Relaxed crystal structures

InBr (I41/amd), relaxed in r2SCAN+rVV10:
{"group": "I4_1/amd", "origin": 2, "cell": {"a": 4.516, "c": 24.469}, "sites": [["In", "8e", 0, 0.25, 0.0523], ["Br", "8e", 0, 0.25, 0.1742]]}
